Relaxed structures from a DFT study of interstitial H in amorphous In-Ga-Zn oxide (In:Ga:Zn = 2:1:3)

They can include metastable forms and reference structures, such as a clean host or a free molecule. Learned potentials proposed many of the starting structures, and made any amorphous part.

A periodic cell (Ga12HIn24O90Zn36, charge +1), relaxed in r2SCAN:
163
Lattice="12.6289 0 0 0 12.6289 0 0 0 12.6289" pbc="T T T"
O 4.543 1.066 0.037
O 8.352 2.672 0.117
Zn 4.3 5.479 0.392
O 10.276 4.907 0.517
Zn 11.774 11.898 0.536
O 5.599 4.1 0.623
O 0.22 6.951 0.732
O 0.567 3.677 0.816
O 7.594 7.295 0.813
O 8.703 10.414 0.753
O 0.635 0.518 0.92
Zn 11.809 8.689 1.113
In 6.672 11.288 1.1
Zn 9.08 1.329 1.21
Zn 8.864 5.925 1.572
Zn 1.388 2.207 1.789
In 1.425 5.562 1.819
O 1.905 10.151 1.797
In 11.391 3.706 1.92
Zn 4.484 1.049 1.955
Zn 1.694 12.04 2.124
O 4.867 6.139 2.189
In 5.941 7.88 2.213
O 6.139 2.119 2.267
O 10.925 11.776 2.287
O 8.128 12.61 2.303
Ga 6.11 4.056 2.403
Ga 9.247 11.095 2.425
O 6.769 9.765 2.599
O 10.018 2.309 2.708
O 5.415 12.08 2.681
O 2.763 1.181 2.752
O 7.812 4.694 2.845
O 9.677 6.831 3.036
O 11.782 8.842 3.007
O 2.534 4.195 3.083
O 12.377 5.131 3.12
Ga 2.432 8.916 3.087
O 0.064 2.405 3.223
O 2.171 7.08 3.192
O 4.259 9.022 3.157
Zn 11.574 6.847 3.361
In 11.49 0.756 3.477
O 0.589 12.117 3.736
Ga 4.934 10.642 3.755
In 6.713 0.794 3.856
Zn 8.935 3.391 3.967
O 5.098 4.096 4.001
In 3.789 5.827 4.018
O 9.131 10.29 4.043
Zn 3.745 2.695 4.085
O 6.659 7.562 4.144
Zn 12.582 10.325 4.16
Ga 7.599 9.208 4.327
In 0.943 3.906 4.528
In 8.291 6.225 4.511
O 3.432 11.405 4.558
Zn 10.505 8.676 4.65
O 1.57 9.322 4.702
In 2.144 0.433 4.782
O 7.559 2.458 5.034
O 4.902 1.357 5.064
O 6.088 10.075 5.188
O 9.643 4.677 5.31
O 11.895 6.957 5.336
O 10.845 0.459 5.414
O 2.235 2.413 5.437
O 8.834 8.119 5.43
O 7.763 12.396 5.465
O 2.081 5.487 5.608
Zn 6.048 3.696 5.664
In 1.298 7.466 5.672
Zn 9.924 11.329 5.721
O 11.458 10.01 5.753
O 12.102 3.4 5.927
O 4.613 6.386 5.926
Zn 5.135 8.391 5.92
O 7.146 5.24 5.994
Zn 11.358 5.239 6.052
In 2.7 10.578 6.344
Ga 8.023 1.316 6.441
Ga 11.255 1.867 6.55
O 1.372 12.19 6.543
O 3.372 8.681 6.638
Zn 8.667 4.541 7.012
In 6.79 11.11 6.962
In 4.634 1.22 7.142
Zn 6.354 6.552 7.099
O 9.53 2.019 7.189
O 8.912 10.508 7.185
Zn 1.489 2.471 7.282
O 4.944 3.473 7.321
In 3.497 5.182 7.288
Zn 8.756 8.468 7.342
O 4.654 11.584 7.315
O 6.654 8.514 7.399
Zn 11.945 9.226 7.477
O 6.726 0.893 7.746
O 0.846 7.922 7.684
O 8.771 6.463 7.925
O 12.397 1.762 8.038
O 11.618 5.283 8.086
O 2.892 1.418 8.293
O 1.888 4.149 8.27
Zn 2.751 8.535 8.527
In 0.682 12.197 8.541
O 8.085 3.776 8.627
O 2.284 10.64 8.626
O 10.586 8.303 8.676
O 5.841 5.952 8.845
Ga 10.393 6.485 8.809
In 0.855 6.088 8.943
O 2.927 6.605 8.912
O 11.917 10.652 8.864
Ga 4.053 11.033 9.01
Zn 9.274 10.982 9.003
Zn 8.908 2.132 9.062
O 7.088 10.903 9.092
Zn 11.95 3.51 9.18
In 6.1 3.835 9.286
Zn 6.421 9.015 9.302
Zn 3.072 2.906 9.498
Zn 7.734 6.272 9.574
O 4.495 9.311 9.595
O 9.289 0.288 9.735
In 6.76 0.138 9.929
O 4.667 12.331 10.127
Zn 4.321 6.082 10.15
O 10.484 2.734 10.292
O 4.273 4.118 10.297
O 12.564 0.382 10.4
O 6.611 2.126 10.389
O 9.98 5.808 10.479
O 0.155 7.453 10.512
In 11.551 9.296 10.49
O 0.174 4.702 10.551
O 7.42 7.975 10.616
Ga 10.833 0.927 10.665
O 9.613 10.24 10.764
O 7.332 4.951 11.005
O 2.354 2.264 11.359
In 9.155 4.039 11.433
Zn 4.466 8.912 11.565
Zn 1.289 0.64 11.718
Zn 1.493 3.997 11.747
H 3.208 2.105 11.825
In 11.547 6.163 11.838
O 4.845 6.995 11.794
O 2.552 8.799 11.792
Zn 8.984 11.765 11.825
Zn 1.622 7.196 11.886
O 2.46 11.724 11.942
Ga 4.274 12.037 11.894
Zn 6.673 6.441 11.97
In 8.691 8.713 12.096
O 7.185 12.523 12.056
O 10.64 8.096 12.261
O 10.376 0.424 12.406
O 12.47 10.191 12.396
In 6.332 2.273 12.461
O 2.451 5.534 12.544
Ga 1.709 10.167 12.563
O 5.084 10.502 12.557

A periodic cell (Ga12HIn24O90Zn36, charge +1), relaxed in HSE06:
163
Lattice="12.6289 0 0 0 12.6289 0 0 0 12.6289" pbc="T T T"
O 4.554 1.056 0.041
O 8.326 2.661 0.103
Zn 4.304 5.51 0.414
O 10.273 4.898 0.515
Zn 11.776 11.911 0.538
O 5.567 4.09 0.654
O 0.196 6.926 0.733
O 8.719 10.418 0.749
O 0.561 3.666 0.823
O 7.589 7.305 0.812
O 0.663 0.501 0.902
Zn 11.817 8.684 1.105
In 6.681 11.279 1.103
Zn 9.07 1.337 1.211
Zn 8.843 5.919 1.571
Zn 1.379 2.186 1.79
In 1.409 5.556 1.825
O 1.909 10.151 1.817
In 11.394 3.7 1.91
Zn 4.491 1.025 1.956
Zn 1.689 12.04 2.143
O 4.849 6.186 2.204
In 5.953 7.889 2.241
O 6.136 2.107 2.284
O 10.906 11.82 2.277
O 8.117 12.609 2.298
Ga 6.106 4.025 2.416
Ga 9.245 11.108 2.421
O 6.822 9.742 2.575
O 10.017 2.33 2.704
O 5.434 12.068 2.694
O 2.772 1.18 2.77
O 7.785 4.704 2.854
O 9.643 6.826 3.038
O 11.772 8.831 3.005
O 2.508 4.203 3.091
O 12.363 5.118 3.11
Ga 2.451 8.911 3.095
O 0.053 2.387 3.213
O 2.172 7.08 3.184
O 4.273 9.056 3.175
Zn 11.536 6.826 3.345
In 11.472 0.762 3.489
O 0.568 12.111 3.742
Ga 4.91 10.678 3.788
In 6.715 0.799 3.864
Zn 8.928 3.415 3.972
O 5.069 4.089 3.988
In 3.766 5.811 4.007
O 9.144 10.319 4.044
Zn 3.732 2.671 4.095
O 6.624 7.603 4.193
Zn 12.599 10.3 4.173
Ga 7.608 9.246 4.317
In 0.925 3.889 4.518
In 8.266 6.248 4.516
Zn 10.511 8.681 4.65
O 3.413 11.437 4.58
O 1.589 9.297 4.715
In 2.095 0.428 4.794
O 7.555 2.47 5.033
O 4.922 1.369 5.077
O 6.111 10.126 5.171
O 9.613 4.71 5.312
O 11.868 6.953 5.315
O 10.858 0.46 5.42
O 2.207 2.395 5.43
O 8.828 8.138 5.403
O 7.747 12.423 5.475
O 2.04 5.478 5.596
In 1.253 7.44 5.635
Zn 6.035 3.711 5.651
Zn 9.95 11.32 5.738
Zn 5.178 8.382 5.842
O 11.472 9.996 5.765
O 12.063 3.401 5.878
O 4.567 6.362 5.917
O 7.121 5.267 5.984
Zn 11.338 5.236 6.052
Ga 8.012 1.339 6.443
In 2.723 10.589 6.361
Ga 11.254 1.875 6.55
O 3.461 8.736 6.633
O 1.372 12.178 6.563
Zn 8.634 4.58 7.014
In 6.796 11.133 6.955
In 4.659 1.228 7.14
Zn 6.291 6.539 7.111
O 9.531 2.013 7.18
O 8.903 10.508 7.185
Zn 1.507 2.442 7.296
O 4.935 3.492 7.316
In 3.457 5.157 7.257
Zn 8.731 8.456 7.318
O 4.68 11.603 7.323
O 6.655 8.494 7.387
Zn 11.968 9.206 7.492
O 0.882 7.898 7.648
O 6.731 0.92 7.758
O 8.795 6.467 7.931
O 12.395 1.791 8.027
O 11.638 5.297 8.084
O 2.934 1.423 8.282
O 1.885 4.139 8.267
Zn 2.813 8.505 8.476
O 8.066 3.764 8.613
O 2.313 10.646 8.616
In 0.696 12.154 8.551
O 10.611 8.296 8.688
Ga 10.411 6.487 8.813
O 5.876 5.949 8.873
In 0.865 6.093 8.944
O 2.936 6.578 8.889
O 11.972 10.615 8.889
Zn 8.925 2.135 9.048
Ga 4.077 11.027 9.005
Zn 9.229 10.981 9.014
O 7.079 10.921 9.077
Zn 11.956 3.522 9.183
In 6.105 3.833 9.281
Zn 6.426 9.011 9.285
Zn 3.082 2.908 9.494
Zn 7.757 6.265 9.581
O 4.506 9.31 9.604
O 9.297 0.288 9.729
In 6.749 0.143 9.94
Zn 4.33 6.065 10.137
O 4.676 12.312 10.138
O 10.48 2.734 10.294
O 4.293 4.108 10.291
O 12.576 0.39 10.372
O 6.576 2.122 10.395
O 10 5.784 10.47
O 0.16 7.447 10.512
In 11.547 9.284 10.495
Ga 10.841 0.925 10.649
O 0.188 4.712 10.55
O 7.442 7.988 10.617
O 9.619 10.232 10.762
O 7.358 4.955 11.025
O 2.356 2.268 11.356
In 9.16 4.032 11.448
Zn 4.453 8.909 11.571
Zn 1.307 0.624 11.696
H 3.206 2.108 11.816
Zn 1.49 4.002 11.764
In 11.542 6.161 11.83
O 4.845 6.986 11.782
Zn 8.992 11.766 11.82
Zn 6.682 6.473 11.948
Zn 1.609 7.192 11.903
O 2.553 8.786 11.854
O 2.475 11.708 11.938
Ga 4.287 12.026 11.901
O 7.184 12.487 12.043
In 8.698 8.72 12.104
O 10.638 8.092 12.247
O 10.385 0.427 12.385
In 6.307 2.303 12.45
O 12.477 10.189 12.407
O 2.446 5.533 12.573
Ga 1.713 10.171 12.583
O 5.09 10.498 12.575

A periodic cell (Ga12In24O90Zn36), relaxed in r2SCAN:
162
Lattice="12.6289 0 0 0 12.6289 0 0 0 12.6289" pbc="T T T"
O 4.747 0.911 0.145
O 8.33 2.676 0.128
Zn 4.278 5.474 0.417
O 10.276 4.905 0.534
Zn 11.806 11.913 0.524
O 5.624 4.135 0.651
O 0.22 6.958 0.753
O 7.591 7.275 0.823
O 8.729 10.387 0.763
O 0.651 0.521 0.928
O 0.553 3.715 0.855
Zn 11.815 8.691 1.121
In 6.674 11.305 1.097
Zn 9.078 1.325 1.194
Zn 8.877 5.931 1.58
Zn 1.399 2.214 1.76
In 1.425 5.564 1.836
O 1.915 10.157 1.817
In 11.398 3.712 1.948
Zn 4.501 1.039 2.011
Zn 1.709 12.053 2.127
O 4.813 6.194 2.196
In 5.931 7.898 2.217
O 6.163 2.125 2.305
O 10.943 11.77 2.283
O 8.147 12.603 2.301
Ga 6.144 4.032 2.425
Ga 9.264 11.086 2.418
O 6.802 9.754 2.585
O 10.025 2.304 2.711
O 5.453 12.073 2.732
O 2.772 1.196 2.776
O 7.834 4.697 2.862
O 9.684 6.846 3.046
O 11.79 8.842 3.017
O 2.545 4.204 3.105
Ga 2.437 8.925 3.109
O 0.091 2.393 3.237
O 12.379 5.132 3.158
O 2.155 7.093 3.233
O 4.263 9.05 3.199
Zn 11.582 6.85 3.383
In 11.499 0.754 3.471
O 0.595 12.11 3.74
Ga 4.923 10.669 3.805
In 6.759 0.794 3.87
Zn 8.969 3.397 3.984
O 5.112 4.112 4.001
In 3.791 5.831 4.041
O 9.141 10.293 4.043
Zn 3.763 2.694 4.098
O 6.649 7.569 4.154
Zn 12.587 10.323 4.167
Ga 7.6 9.216 4.319
In 8.291 6.234 4.515
In 0.96 3.896 4.55
Zn 10.497 8.687 4.641
O 3.432 11.448 4.6
O 1.578 9.336 4.727
In 2.106 0.45 4.806
O 4.965 1.39 5.075
O 7.605 2.459 5.053
O 6.108 10.09 5.199
O 9.657 4.695 5.315
O 10.882 0.458 5.421
O 11.901 6.962 5.357
O 8.831 8.125 5.431
O 2.262 2.415 5.472
O 7.813 12.395 5.475
O 2.091 5.48 5.624
Zn 6.067 3.681 5.657
In 1.31 7.459 5.671
Zn 9.934 11.337 5.724
O 11.459 10.007 5.752
O 12.101 3.395 5.926
Zn 5.154 8.39 5.929
O 7.153 5.239 5.99
O 4.607 6.379 5.958
Zn 11.374 5.237 6.07
In 2.697 10.589 6.37
Ga 8.063 1.314 6.458
Ga 11.301 1.855 6.574
O 3.396 8.699 6.645
O 1.355 12.191 6.571
Zn 8.677 4.55 7.013
In 6.816 11.114 6.978
In 4.675 1.221 7.147
Zn 6.351 6.54 7.106
O 9.575 1.998 7.208
O 8.931 10.502 7.188
O 4.978 3.473 7.309
In 3.499 5.147 7.327
Zn 8.767 8.459 7.349
O 4.676 11.578 7.327
Zn 1.561 2.469 7.356
O 6.666 8.507 7.403
Zn 11.947 9.198 7.466
O 0.865 7.921 7.684
O 6.762 0.871 7.75
O 8.772 6.451 7.933
O 12.437 1.759 8.072
O 11.622 5.276 8.095
O 2.961 1.41 8.302
O 1.871 4.17 8.293
Zn 2.78 8.527 8.531
O 8.101 3.751 8.612
O 2.295 10.643 8.642
In 0.672 12.178 8.576
O 10.589 8.284 8.668
Ga 10.395 6.468 8.818
O 11.9 10.628 8.843
O 5.867 5.955 8.857
O 2.94 6.609 8.933
In 0.864 6.093 8.956
Ga 4.068 11.034 9.02
Zn 9.323 10.979 9
Zn 8.942 2.124 9.073
O 7.112 10.886 9.097
Zn 12.015 3.506 9.224
In 6.121 3.82 9.267
Zn 6.431 9.008 9.307
Zn 7.743 6.272 9.596
O 4.504 9.306 9.602
O 9.318 0.278 9.728
Zn 3.094 2.771 9.683
In 6.793 0.112 9.96
O 4.694 12.312 10.149
Zn 4.334 6.056 10.159
O 10.512 2.725 10.312
O 4.316 4.108 10.258
O 6.627 2.108 10.387
O 12.54 0.249 10.455
O 9.962 5.819 10.494
O 0.168 7.485 10.522
In 11.569 9.29 10.492
O 0.137 4.769 10.58
O 7.417 7.967 10.631
Ga 10.854 0.91 10.675
O 9.636 10.209 10.758
O 7.346 4.926 11.009
O 2.158 2.315 11.26
In 9.173 4.029 11.449
Zn 4.48 8.888 11.573
Zn 1.349 0.713 11.711
Zn 1.475 3.97 11.75
In 11.553 6.166 11.847
O 4.853 6.973 11.802
O 2.566 8.796 11.825
Zn 9.046 11.719 11.839
Zn 1.625 7.196 11.899
Ga 4.279 12.009 11.911
Zn 6.671 6.392 11.996
O 2.467 11.729 11.971
O 7.269 12.455 12.037
In 8.691 8.692 12.106
O 10.64 8.084 12.279
O 10.383 0.432 12.423
In 6.303 2.308 12.444
O 12.479 10.181 12.412
O 2.437 5.536 12.556
Ga 1.719 10.171 12.578
O 5.101 10.463 12.569

A periodic cell (Ga12HIn24O90Zn36, charge -1), relaxed in r2SCAN:
163
Lattice="12.6289 0 0 0 12.6289 0 0 0 12.6289" pbc="T T T"
O 4.763 0.925 0.127
O 8.472 2.673 0.114
H 2.957 2.876 0.545
O 5.702 4.139 0.548
O 10.27 4.954 0.521
Zn 11.853 11.941 0.541
O 0.279 7.01 0.698
O 0.481 3.817 0.796
O 7.532 7.183 0.794
O 8.689 10.359 0.796
O 0.685 0.61 0.861
Zn 11.858 8.735 1.085
In 6.661 11.31 1.105
Zn 9.194 1.334 1.238
Zn 8.874 5.933 1.591
Zn 1.56 2.36 1.663
In 1.509 5.598 1.754
O 1.963 10.213 1.758
In 11.401 3.769 1.945
Zn 4.482 1.071 1.984
Zn 1.727 12.122 2.068
In 5.952 7.841 2.22
O 8.145 0.014 2.292
O 6.11 2.226 2.288
O 5.063 5.995 2.347
O 10.939 11.838 2.284
Ga 6.019 4.241 2.444
Ga 9.269 11.124 2.425
O 6.748 9.775 2.612
O 5.458 12.107 2.715
O 2.787 1.174 2.799
O 10.056 2.351 2.753
O 7.804 4.716 2.871
Ga 2.463 8.945 3.04
O 11.8 8.886 2.979
O 0.155 2.444 3.132
O 2.554 4.224 3.077
O 12.433 5.186 3.117
O 9.705 6.843 3.053
O 2.247 7.1 3.123
O 4.292 9.01 3.114
Zn 11.625 6.896 3.301
In 11.585 0.809 3.465
Ga 5.005 10.616 3.737
O 0.637 12.119 3.701
In 6.719 0.86 3.853
Zn 8.924 3.428 3.98
O 9.153 10.299 4.035
Zn 3.753 2.68 4.106
O 5.077 4.064 4.109
In 3.806 5.832 4.062
Zn 12.615 10.342 4.142
O 6.713 7.593 4.155
Ga 7.632 9.224 4.344
In 0.975 3.927 4.503
In 8.312 6.245 4.535
O 3.486 11.356 4.546
Zn 10.547 8.659 4.674
O 1.605 9.321 4.665
In 2.211 0.401 4.775
O 4.909 1.324 5.084
O 7.567 2.497 5.066
O 6.125 10.082 5.212
O 9.65 4.7 5.343
O 11.922 7.02 5.281
O 10.93 0.483 5.4
O 2.237 2.402 5.418
O 7.808 12.446 5.433
O 8.87 8.134 5.475
O 2.123 5.526 5.609
Zn 6.062 3.734 5.739
In 1.325 7.49 5.67
O 11.482 10.037 5.729
Zn 9.964 11.361 5.705
O 12.145 3.43 5.92
O 7.17 5.266 6.028
Zn 11.372 5.295 6.035
O 4.664 6.405 5.972
Zn 5.174 8.387 5.997
In 2.744 10.566 6.341
Ga 8.073 1.347 6.443
O 1.41 12.157 6.515
Ga 11.341 1.888 6.552
O 3.379 8.668 6.67
In 6.812 11.189 6.945
Zn 8.68 4.581 7.073
In 4.685 1.248 7.164
O 9.608 2.02 7.167
Zn 6.444 6.551 7.219
O 8.917 10.57 7.159
Zn 1.579 2.499 7.269
O 4.667 11.597 7.311
O 4.988 3.479 7.407
In 3.559 5.264 7.371
O 6.652 8.524 7.424
Zn 8.744 8.508 7.386
Zn 11.914 9.191 7.45
O 6.773 0.893 7.734
O 0.851 7.964 7.666
O 12.513 1.658 8.014
O 11.548 5.514 7.972
O 8.597 6.468 8.05
O 1.926 4.193 8.24
O 2.962 1.44 8.284
In 0.648 12.165 8.512
O 8.097 3.717 8.648
O 10.481 8.345 8.626
Zn 2.725 8.557 8.576
O 2.279 10.67 8.639
Ga 10.285 6.517 8.818
O 11.888 10.622 8.802
O 5.692 5.886 8.874
In 0.755 6.097 8.895
Zn 9.074 2.167 9.036
O 2.856 6.628 9.006
Zn 9.266 10.967 9.004
Ga 4.048 11.077 9.009
O 7.109 10.963 9.068
Zn 6.393 9.122 9.296
In 6.118 3.842 9.379
Zn 2.996 2.895 9.565
Zn 12.435 3.021 9.621
O 4.477 9.357 9.585
O 9.249 0.304 9.709
Zn 7.602 6.404 9.795
In 6.825 0.183 9.942
O 4.712 12.354 10.118
Zn 4.245 6.138 10.28
O 12.448 0.163 10.432
O 10.578 2.669 10.355
O 6.535 2.132 10.474
O 4.214 4.078 10.486
O 0.026 4.833 10.499
O 9.911 5.899 10.521
O 0.135 7.541 10.496
O 7.468 8.161 10.534
In 11.543 9.332 10.48
Ga 10.775 0.83 10.706
O 1.453 2.431 10.69
O 9.635 10.248 10.764
O 7.319 4.938 11.03
In 9.201 4.07 11.401
Zn 1.286 0.762 11.621
Zn 4.535 8.889 11.578
Zn 1.324 4.058 11.715
O 2.577 8.856 11.735
In 11.544 6.229 11.837
O 4.918 7.045 11.796
Zn 1.683 7.221 11.821
Zn 9.011 11.67 11.894
O 2.461 11.816 11.904
Ga 4.291 12.038 11.873
In 8.63 8.624 12.135
O 7.271 12.511 12.061
O 10.617 8.13 12.3
O 2.465 5.517 12.433
Zn 6.328 5.915 12.401
O 12.499 10.221 12.396
O 10.362 0.373 12.455
Zn 3.89 4.09 12.472
Ga 1.745 10.223 12.517
O 5.099 10.506 12.547
In 6.479 2.169 12.578

A periodic cell (Ga12HIn24O90Zn36, charge -1), relaxed in HSE06:
163
Lattice="12.6289 0 0 0 12.6289 0 0 0 12.6289" pbc="T T T"
O 4.772 0.926 0.131
O 8.46 2.658 0.105
H 2.947 2.881 0.523
O 10.272 4.951 0.53
Zn 11.847 11.947 0.541
O 5.707 4.143 0.558
O 0.257 6.988 0.699
O 0.472 3.805 0.806
O 7.529 7.195 0.801
O 8.686 10.36 0.797
O 0.694 0.596 0.851
Zn 11.857 8.729 1.076
In 6.66 11.303 1.112
Zn 9.193 1.335 1.243
Zn 8.869 5.941 1.602
Zn 1.556 2.344 1.667
In 1.495 5.584 1.754
O 1.967 10.206 1.761
In 11.403 3.762 1.946
Zn 4.492 1.063 1.986
Zn 1.725 12.116 2.072
O 8.133 0.016 2.289
O 6.107 2.231 2.298
In 5.968 7.846 2.251
O 10.915 11.868 2.273
O 5.082 6.009 2.366
Ga 9.257 11.134 2.426
Ga 6.019 4.245 2.45
O 6.768 9.77 2.612
O 5.471 12.104 2.727
O 2.795 1.163 2.807
O 10.058 2.368 2.751
O 7.796 4.729 2.881
Ga 2.482 8.931 3.03
O 11.794 8.877 2.974
O 0.146 2.425 3.13
O 2.535 4.224 3.082
O 12.428 5.171 3.113
O 9.694 6.848 3.065
O 2.276 7.09 3.079
O 4.305 9.031 3.116
Zn 11.615 6.881 3.3
In 11.575 0.805 3.467
O 0.622 12.107 3.696
Ga 4.998 10.633 3.755
In 6.718 0.872 3.858
Zn 8.921 3.448 3.987
In 3.793 5.822 4.045
O 9.155 10.318 4.036
Zn 3.747 2.665 4.12
O 5.056 4.064 4.1
O 6.707 7.619 4.185
Zn 0.006 10.313 4.151
Ga 7.634 9.249 4.351
In 0.962 3.91 4.493
In 8.306 6.266 4.541
O 3.483 11.377 4.563
Zn 10.545 8.665 4.661
O 1.625 9.289 4.654
In 2.173 0.39 4.77
O 4.931 1.343 5.097
O 7.569 2.508 5.071
O 6.133 10.109 5.215
O 9.636 4.726 5.349
O 11.921 7.015 5.271
O 10.947 0.477 5.394
O 2.215 2.381 5.406
O 7.785 12.471 5.438
O 8.87 8.151 5.466
O 2.095 5.53 5.587
Zn 6.055 3.749 5.728
In 1.303 7.485 5.665
O 11.493 10.022 5.735
Zn 9.985 11.349 5.719
O 12.123 3.424 5.892
O 7.153 5.291 6.009
Zn 11.366 5.293 6.044
O 4.624 6.396 5.967
Zn 5.191 8.389 5.979
Ga 8.063 1.364 6.449
In 2.779 10.592 6.361
Ga 11.346 1.881 6.546
O 1.416 12.15 6.521
O 3.413 8.708 6.668
In 6.816 11.219 6.943
Zn 8.652 4.619 7.072
In 4.705 1.262 7.161
O 9.62 1.976 7.168
Zn 6.4 6.533 7.22
O 8.906 10.579 7.164
Zn 1.596 2.466 7.273
In 3.512 5.237 7.327
O 4.68 11.61 7.321
O 4.971 3.508 7.4
O 6.652 8.499 7.423
Zn 8.736 8.496 7.379
Zn 11.922 9.178 7.463
O 6.768 0.9 7.739
O 0.872 7.952 7.655
O 12.523 1.648 7.997
O 11.57 5.537 7.975
O 8.62 6.458 8.057
O 1.913 4.181 8.226
O 3.002 1.452 8.277
Zn 2.759 8.545 8.549
In 0.644 12.145 8.509
O 8.051 3.673 8.591
O 10.483 8.342 8.633
O 2.296 10.691 8.635
Ga 10.298 6.518 8.826
O 11.931 10.596 8.821
O 5.75 5.887 8.909
In 0.763 6.101 8.903
Zn 9.085 2.175 9.026
O 2.867 6.604 8.967
Zn 9.226 10.974 9.018
Ga 4.061 11.079 9.014
O 7.094 10.979 9.059
Zn 6.398 9.12 9.288
In 6.123 3.841 9.385
Zn 2.998 2.904 9.564
Zn 12.443 3.019 9.627
O 4.48 9.359 9.589
O 9.237 0.307 9.721
Zn 7.603 6.409 9.797
In 6.814 0.188 9.955
O 4.718 12.341 10.134
Zn 4.262 6.133 10.246
O 12.444 0.182 10.407
O 10.57 2.671 10.354
O 6.516 2.13 10.481
O 4.224 4.08 10.481
O 0.044 4.841 10.502
O 9.938 5.869 10.518
O 0.129 7.541 10.497
O 7.483 8.172 10.54
In 11.533 9.325 10.48
Ga 10.768 0.831 10.7
O 1.458 2.43 10.685
O 9.642 10.25 10.766
O 7.35 4.931 11.037
In 9.212 4.069 11.432
Zn 1.287 0.751 11.608
Zn 4.523 8.884 11.584
Zn 1.318 4.044 11.73
In 11.543 6.228 11.83
O 4.918 7.036 11.774
Zn 1.669 7.22 11.841
O 2.571 8.849 11.761
Zn 9.005 11.672 11.896
O 2.472 11.81 11.909
Ga 4.3 12.036 11.885
In 8.63 8.632 12.14
O 7.257 12.49 12.06
O 10.608 8.124 12.29
O 10.36 0.373 12.442
O 2.451 5.513 12.449
Zn 6.337 5.925 12.394
O 12.502 10.22 12.399
Zn 3.901 4.123 12.47
Ga 1.745 10.226 12.522
In 6.469 2.182 12.575
O 5.101 10.506 12.561

A periodic cell (Ga12In24O90Zn36), relaxed in r2SCAN:
162
Lattice="12.6289 0 0 0 12.6289 0 0 0 12.6289" pbc="T T T"
O 4.602 1.023 0.091
O 8.405 2.656 0.054
O 5.739 4.209 0.524
O 10.292 4.914 0.512
Zn 11.817 11.911 0.54
O 0.235 6.962 0.728
O 7.581 7.24 0.828
O 8.666 10.387 0.787
O 0.673 0.549 0.871
O 0.576 3.691 0.859
Zn 11.837 8.721 1.094
In 6.646 11.302 1.106
Zn 9.121 1.354 1.212
Zn 8.906 5.923 1.591
Zn 1.388 2.211 1.804
In 1.482 5.573 1.813
O 1.946 10.181 1.763
In 11.401 3.742 1.948
Zn 4.477 1.073 1.98
Zn 1.71 12.064 2.096
In 5.946 7.849 2.237
O 8.127 0.019 2.295
O 6.086 2.243 2.258
O 5.016 6.02 2.297
O 10.93 11.798 2.294
Ga 6.024 4.264 2.413
Ga 9.243 11.127 2.427
O 6.728 9.784 2.621
O 10.023 2.337 2.721
O 5.438 12.117 2.7
O 2.759 1.185 2.764
O 7.809 4.727 2.848
O 9.729 6.841 3.041
O 11.807 8.878 2.983
O 2.554 4.196 3.093
O 12.419 5.154 3.126
O 2.229 7.091 3.144
Ga 2.452 8.934 3.054
O 4.279 9.006 3.135
O 0.065 2.423 3.24
Zn 11.641 6.886 3.314
In 11.505 0.77 3.493
Ga 4.991 10.624 3.732
O 0.615 12.132 3.718
In 6.711 0.869 3.84
Zn 8.921 3.428 3.966
O 9.137 10.299 4.035
Zn 3.761 2.706 4.109
O 5.093 4.094 4.084
In 3.812 5.846 4.051
O 6.725 7.579 4.145
Zn 12.607 10.343 4.149
Ga 7.619 9.222 4.352
In 0.967 3.922 4.543
In 8.339 6.245 4.521
O 3.473 11.387 4.529
Zn 10.537 8.669 4.645
O 1.597 9.333 4.669
In 2.187 0.424 4.777
O 4.907 1.347 5.077
O 7.57 2.491 5.053
O 6.103 10.078 5.21
O 9.669 4.688 5.324
O 11.928 7.006 5.284
O 10.917 0.467 5.44
O 2.251 2.41 5.437
O 7.789 12.438 5.429
O 8.872 8.136 5.463
O 2.113 5.527 5.6
Zn 6.073 3.736 5.714
In 1.318 7.505 5.682
O 11.47 10.031 5.73
Zn 9.95 11.35 5.717
O 12.158 3.426 5.974
O 7.191 5.261 5.999
Zn 11.377 5.287 6.049
O 4.656 6.421 5.96
Zn 5.141 8.416 6.012
In 2.757 10.595 6.336
Ga 8.073 1.337 6.433
O 1.434 12.188 6.545
Ga 11.347 1.881 6.58
O 3.347 8.682 6.658
In 6.804 11.177 6.948
Zn 8.693 4.573 7.055
Zn 6.451 6.578 7.127
In 4.687 1.257 7.163
O 9.604 2.013 7.168
O 8.91 10.565 7.171
Zn 1.593 2.478 7.305
In 3.516 5.227 7.304
O 4.659 11.579 7.325
O 4.986 3.52 7.378
O 6.66 8.546 7.417
Zn 8.76 8.511 7.371
Zn 11.9 9.204 7.453
O 6.766 0.89 7.725
O 0.821 7.965 7.675
O 12.525 1.643 8.044
O 11.586 5.503 7.982
O 8.667 6.475 7.991
O 3.007 1.49 8.324
O 1.912 4.189 8.262
Zn 2.644 8.582 8.545
In 0.646 12.158 8.531
O 8.104 3.714 8.634
O 10.488 8.358 8.659
O 2.281 10.649 8.654
O 5.839 5.95 8.835
Ga 10.332 6.524 8.802
O 11.881 10.63 8.814
In 0.778 6.072 8.91
O 2.87 6.651 8.906
Zn 9.08 2.164 9.031
Ga 4.058 11.031 9.028
Zn 9.249 10.981 9.011
O 7.101 10.959 9.08
In 6.121 3.875 9.345
Zn 6.42 9.105 9.303
Zn 3.057 2.948 9.614
O 4.491 9.306 9.617
O 9.232 0.309 9.736
Zn 12.484 3 9.656
Zn 7.694 6.4 9.719
In 6.79 0.196 9.929
Zn 4.365 6.311 10.046
O 4.701 12.32 10.129
O 12.452 0.175 10.449
O 6.432 2.141 10.434
O 10.6 2.663 10.351
O 4.242 4.234 10.434
O 0.062 4.813 10.545
O 9.92 5.887 10.497
O 0.139 7.528 10.499
In 11.533 9.334 10.482
O 7.394 8.097 10.612
Ga 10.774 0.828 10.72
O 1.532 2.42 10.75
O 9.61 10.26 10.777
O 7.366 4.938 10.983
In 9.22 4.04 11.382
Zn 1.3 0.73 11.634
Zn 4.524 8.859 11.601
Zn 1.367 4.033 11.759
In 11.529 6.219 11.823
O 4.886 6.927 11.798
O 2.589 8.805 11.802
Zn 1.611 7.225 11.86
Zn 8.954 11.716 11.876
O 2.451 11.777 11.888
Ga 4.276 12.055 11.888
In 8.648 8.675 12.118
O 7.194 12.534 12.066
Zn 6.571 6.066 12.289
O 10.619 8.128 12.286
Zn 4.195 4.97 12.356
O 12.494 10.198 12.394
O 10.34 0.371 12.464
In 6.376 2.228 12.529
O 2.402 5.52 12.502
Ga 1.74 10.201 12.522
O 5.07 10.502 12.563
